Relaxed structures from a DFT study of the gas-phase abstraction ScCl3 + H → ScCl2 + HCl

They can include metastable forms and fragments. Learned potentials proposed many of the starting structures.

The reactants' complex (3 Cl, 1 H and 1 Sc atoms, doublet), relaxed in ωB97X-D3(BJ):
5
pbc="F F F"
Sc 0.148 0.31 -0.027
Cl -0.28 1.826 1.608
Cl -1.608 -1.054 -0.782
Cl 2.013 0.494 -1.307
H -0.273 -1.576 0.508
